Relaxed structures: GaAs/Zn0.4375Cd0.5625S on GaAs(110)

Each layer is strained to the substrate's lattice, and an alloy is one quasirandom cell.

A superlattice of the two layers (As32Cd18Ga32S32Zn14), relaxed in r2SCAN:
128
Lattice="7.9917 0 0 0 11.302 0 0 0 31.9384" pbc="T T T"
As 1.997 9.929 0.973
Ga 0.023 0.042 1.085
Ga 3.974 0.04 1.075
As 2 4.366 1.092
As 5.992 4.413 1.077
Ga 0.02 5.754 1.1
Ga 3.976 5.76 1.118
As 5.995 10.011 1.088
As 0.005 1.559 3.01
As 3.992 1.558 3.005
Ga 5.995 2.979 3.039
As 0.003 7.228 3.043
Ga 1.998 8.638 3.037
Ga 1.998 2.972 3.075
As 3.994 7.232 3.054
Ga 5.996 8.634 3.08
Ga 3.999 0.152 5.02
Ga 7.991 0.152 5.02
As 5.994 4.372 5.049
Ga 3.999 5.79 5.029
Ga 7.991 5.79 5.028
As 1.998 10.046 5.033
As 1.999 4.38 5.068
As 5.995 10.042 5.069
As 0.002 1.558 7.023
As 3.997 1.557 7.027
Ga 5.995 2.968 7.047
As 0.001 7.21 7.024
As 3.997 7.213 7.018
Ga 1.998 8.625 7.027
Ga 1.999 2.969 7.063
Ga 5.996 8.624 7.058
Ga 0.003 0.143 9.017
Ga 3.996 0.142 9.025
As 5.994 4.39 9.032
Ga 0.003 5.798 9.022
Ga 3.996 5.798 9.007
As 1.999 10.029 9.035
As 2.001 4.386 9.054
As 5.996 10.034 9.054
As 0.002 1.569 11.003
As 3.998 1.557 11.022
Ga 5.993 2.975 11.025
As 0.003 7.202 11.025
As 3.997 7.199 10.999
Ga 2.002 8.615 11.038
Ga 5.994 8.613 11.049
Ga 2.003 2.975 11.057
Ga 0.002 0.157 12.988
Ga 4 0.162 13.031
As 5.997 4.375 13.033
Ga 0.003 5.801 13.029
Ga 3.998 5.801 12.997
As 6.003 10.047 13.032
As 1.996 10.053 13.025
As 2 4.375 13.073
As 4 7.242 14.944
As 0.001 1.447 15.037
Ga 1.982 2.858 15.006
Ga 6.018 2.87 14.962
Ga 1.983 8.579 14.972
Ga 6.022 8.582 14.986
As 4.003 1.486 15.077
As 0.011 7.156 15.05
S 6.113 4.21 16.887
Zn 0.028 5.617 16.927
Cd 3.965 5.594 16.91
Zn 0.023 11.207 16.916
Zn 3.975 11.214 16.935
S 1.882 4.113 17.009
S 1.999 9.839 16.989
S 5.997 9.878 16.975
S 0.114 1.23 18.848
Zn 1.972 2.639 18.849
S 0.002 7.05 18.803
Zn 6.016 8.369 18.805
S 3.867 1.259 18.857
Cd 6 2.625 18.867
S 3.996 7.154 18.902
Zn 1.978 8.36 18.871
S 1.99 3.97 20.771
S 6.001 9.621 20.763
S 5.989 4.108 20.908
Cd 0.04 5.599 20.89
Cd 3.943 5.589 20.884
S 1.972 9.486 20.938
Cd 0.039 11.089 20.908
Cd 3.94 11.069 20.906
Cd 1.98 2.662 22.949
S 3.992 1.123 23.045
Cd 6.008 2.651 22.968
S 3.878 7.026 22.954
Zn 1.975 8.352 23.003
Cd 6.022 8.37 22.971
S 0 1.095 23.053
S 0.123 6.929 23.052
S 6.113 4.254 24.915
S 1.997 9.74 24.925
S 1.873 4.118 25.022
Zn 0.036 5.584 24.961
Cd 3.953 5.553 24.991
S 5.991 9.865 25.03
Zn 0.036 11.081 24.97
Zn 3.956 11.095 24.959
S 0.122 1.209 26.821
S 3.865 1.251 26.793
Zn 1.969 2.639 26.831
Cd 6.007 2.62 26.844
S 0 7.064 26.781
Zn 1.977 8.366 26.847
Zn 6.016 8.378 26.836
S 3.998 7.159 26.928
S 1.998 3.98 28.735
S 6.002 9.626 28.784
S 5.992 4.112 28.877
Cd 0.043 5.584 28.853
Cd 3.95 5.584 28.911
S 1.986 9.478 28.918
Cd 0.049 11.086 28.912
Cd 3.942 11.074 28.865
S 0.003 1.222 31.004
S 3.995 1.202 30.979
Cd 2.006 2.802 30.983
Cd 5.988 2.786 31.027
S 0.115 6.961 31.02
Zn 1.996 8.393 31.016
Cd 5.998 8.417 31.007
S 3.882 6.972 31.054
